Relaxed structures from a DFT study of these cases:
- an O vacancy with added N near the interface of amorphous HfO2 on amorphous In2O3
- an O vacancy near the interface of amorphous HfO2 on amorphous In2O3

They can include metastable forms and reference structures, such as a clean host or a free molecule. Learned potentials proposed many of the starting structures, and made any amorphous part.

A periodic cell (Hf40In52O158), relaxed in r2SCAN:
250
Lattice="11 0 0 0 11 0 0 0 26.2338" pbc="T T T"
O 9.512 7.13 0.225
Hf 7.704 8.142 0.189
O 5.835 9.462 0.218
Hf 5.595 5.466 0.305
O 10.982 4.569 0.384
In 1.815 5.677 0.501
O 3.905 6.439 0.495
In 9.818 0.228 0.63
O 1.04 0.802 0.567
O 7.704 0.882 0.728
O 2.689 3.661 0.975
O 2.778 9.633 1.111
In 5.702 0.324 1.376
In 0.728 2.897 1.418
In 4.332 8.273 1.408
O 3.746 1.244 1.572
O 6.491 7.167 1.598
O 8.655 9.339 1.624
O 9.876 1.976 1.903
In 10.719 8.29 1.864
In 7.889 2.843 2.022
O 1.491 7.166 2.046
O 5.564 4.583 2.074
In 2.099 0.109 2.456
O 6.061 1.991 2.636
In 4.171 3.041 2.67
O 0.933 4.663 2.898
O 0.18 10.126 3.046
O 8.156 4.662 3.137
O 5.586 10.112 3.186
O 1.306 1.888 3.297
In 7.494 9.187 3.31
O 4.295 7.401 3.382
In 6.299 5.997 3.455
In 10.1 5.318 3.582
In 2.35 6.368 3.746
O 9.989 7.434 3.695
In 10.233 1.392 3.959
O 8.204 1.949 4.058
O 3.472 4.47 4.123
O 7.101 7.591 4.478
O 2.647 10.495 4.502
In 6.295 0.905 4.567
O 4.277 1.953 4.637
In 1.567 3.528 4.628
In 4.226 8.986 4.846
O 10.39 3.374 4.877
O 7.873 10.412 4.93
In 0.749 9.494 5.011
O 2.236 7.975 5.22
In 8.111 3.66 5.301
O 6.303 5.029 5.398
O 1.273 5.521 5.533
O 9.192 5.467 5.629
In 8.886 7.483 5.607
O 10.663 0.383 5.731
In 4.74 3.654 5.808
In 3.148 0.823 6.124
O 6.62 2.397 6.192
O 5.065 10.663 6.174
O 1.793 2.534 6.455
O 10.355 8.778 6.496
O 4.589 7.859 6.667
In 8.96 10.423 6.681
In 10.755 4.716 6.834
In 2.555 6.668 6.939
O 4.053 5.129 7.183
In 5.939 6.258 7.202
O 7.582 7.834 7.212
In 0.262 1.501 7.549
O 4.16 2.281 7.526
O 1.824 10.872 7.628
O 9.76 3.014 7.665
In 5.948 1.272 7.83
In 5.703 9.259 7.886
O 7.378 10.721 8.047
O 1.377 5.001 8.207
O 9.708 5.827 8.386
In 2.852 3.624 8.456
O 1.632 7.656 8.489
O 10.051 10.94 8.53
O 7.11 5.009 8.627
In 0.459 9.325 8.588
O 4.651 10.812 9.048
In 8.172 7.089 9.129
O 6.006 7.587 9.165
O 1.452 2.135 9.33
In 8.957 3.978 9.383
In 2.667 0.365 9.6
In 0.436 6.285 9.611
O 6.558 2.04 9.689
O 10.037 8.12 9.796
In 8.463 0.191 9.965
O 4.026 4.458 10.005
In 5.967 4.025 10.083
O 1.455 9.912 10.442
O 9.346 2.067 10.61
O 10.512 4.68 10.666
O 6.79 10.014 10.752
In 5.454 0.634 10.942
In 0.379 2.785 11.04
In 5.896 8.133 11.206
O 3.544 1.243 11.343
O 7.598 4.286 11.344
O 7.837 7.163 11.345
O 3.947 7.468 11.294
O 1.324 6.691 11.549
In 3.393 5.505 11.71
O 1.93 3.995 11.843
In 9.66 8.332 11.819
In 2.185 8.586 11.86
O 9.109 10.375 11.899
In 8.247 2.572 12.429
O 6.733 1.162 12.458
O 0.794 1.657 12.819
In 0.398 5.384 12.934
In 8.199 5.582 12.917
In 3.014 2.513 12.981
O 4.54 3.998 12.997
O 9.893 3.946 13.165
O 5.86 8.898 13.18
O 0.264 9.035 13.164
O 9.766 6.886 13.317
In 7.322 10.352 13.274
In 10.495 10.982 13.345
O 3.208 9.393 13.448
O 3.292 6.429 13.781
O 9.225 1.557 14.031
O 4.739 6.315 14.131
O 7.187 3.395 14.165
O 1.474 4.011 14.379
O 3.661 1.255 14.585
O 7.032 5.921 14.571
O 8.845 9.422 14.598
Hf 0.035 2.686 14.66
Hf 4.532 8.355 14.677
Hf 5.488 4.348 14.763
O 0.747 6.446 14.844
In 2.277 10.646 14.779
Hf 10.547 8.064 15.096
O 6.901 0.408 15.168
O 0.463 0.574 15.182
Hf 2.405 5.572 15.598
O 1.28 8.941 15.622
Hf 7.941 2.237 15.691
O 6.259 8.493 15.748
O 9.618 3.621 15.772
O 3.625 3.964 15.859
O 3.897 9.898 16.025
Hf 4.947 0.743 16.175
O 5.91 2.667 16.293
O 9.265 6.59 16.273
O 3.392 7.274 16.263
Hf 7.181 6.883 16.402
Hf 8.097 10.096 16.469
O 9.136 0.853 16.619
O 0.88 2.481 16.616
O 5.739 5.422 16.646
O 10.079 9.402 16.874
Hf 9.364 4.804 17.341
Hf 2.28 8.584 17.338
Hf 0.092 0.785 17.409
O 1.757 5.1 17.414
O 6.251 10.769 17.463
O 3.671 1.241 17.622
O 8.01 3.27 17.571
Hf 2.567 3.144 17.652
O 7.848 8.413 17.729
O 1.552 10.46 17.847
Hf 6.223 4.071 17.996
O 0.704 7.536 18.095
O 7.632 5.691 18.238
O 4.38 3.531 18.534
O 10.614 4.504 18.798
Hf 9.93 8.647 18.787
O 8.497 10.402 18.8
O 1.503 1.704 18.944
O 10.086 1.59 19.042
O 3.197 9.072 19.142
Hf 6.578 9.711 19.098
O 5.847 7.873 19.342
Hf 2.939 0.184 19.362
Hf 1.226 5.864 19.377
O 2.124 3.915 19.634
O 3.169 6.287 19.584
O 9.065 7.222 19.88
O 4.966 10.734 19.905
Hf 0.236 2.958 20.131
O 6.13 4.504 20.081
Hf 7.145 6.439 20.211
O 10.521 9.924 20.215
Hf 8.937 0.624 20.417
Hf 4.092 3.702 20.516
Hf 4.039 7.719 20.486
O 7.203 1.815 20.583
O 0.514 7.444 20.623
O 3.683 1.731 20.749
O 7.193 10.258 21.035
O 0.292 4.932 21.182
O 1.942 10.769 21.182
O 9.575 2.512 21.339
O 8.439 5.149 21.259
Hf 5.625 0.796 21.529
O 5.479 6.695 21.486
Hf 0.853 9.12 21.71
Hf 7.455 3.507 21.814
Hf 9.905 6.544 21.819
O 1.091 2.484 21.976
O 3.191 4.732 21.977
O 7.804 7.604 21.974
O 2.789 8.093 22.016
O 5.371 2.868 22.139
O 9.327 0.133 22.354
O 10.017 8.54 22.612
O 4.251 10.948 22.715
Hf 2.458 1.07 22.815
Hf 8.045 9.57 22.862
Hf 1.314 4.45 23.014
O 6.459 4.803 23.165
O 0.661 6.476 23.189
Hf 10.217 1.799 23.284
Hf 6.481 6.82 23.361
O 6.783 0.332 23.496
O 8.193 2.784 23.504
Hf 4.445 4.398 23.602
O 6.151 8.848 23.598
O 0.795 0.61 23.795
O 2.988 2.824 23.802
O 1.163 9.053 23.794
O 9.221 6.285 23.859
O 4.558 6.438 23.937
O 10.743 3.669 23.988
Hf 2.628 7.32 23.977
O 2.494 5.234 24.503
Hf 5.021 10.305 24.517
Hf 10.476 7.88 24.656
O 8.572 9.005 24.768
O 3.117 0.418 24.853
O 3.531 8.91 24.889
O 9.346 1.125 25.015
Hf 7.418 1.776 25.092
In 9.388 4.777 25.325
O 6.901 6.548 25.383
O 4.979 3.869 25.484
O 5.47 1.124 25.566
O 1.29 7.395 25.583
Hf 1.781 10.062 25.567
In 3.526 2.23 25.863
O 7.815 3.619 26.178
O 10.859 9.479 26.212
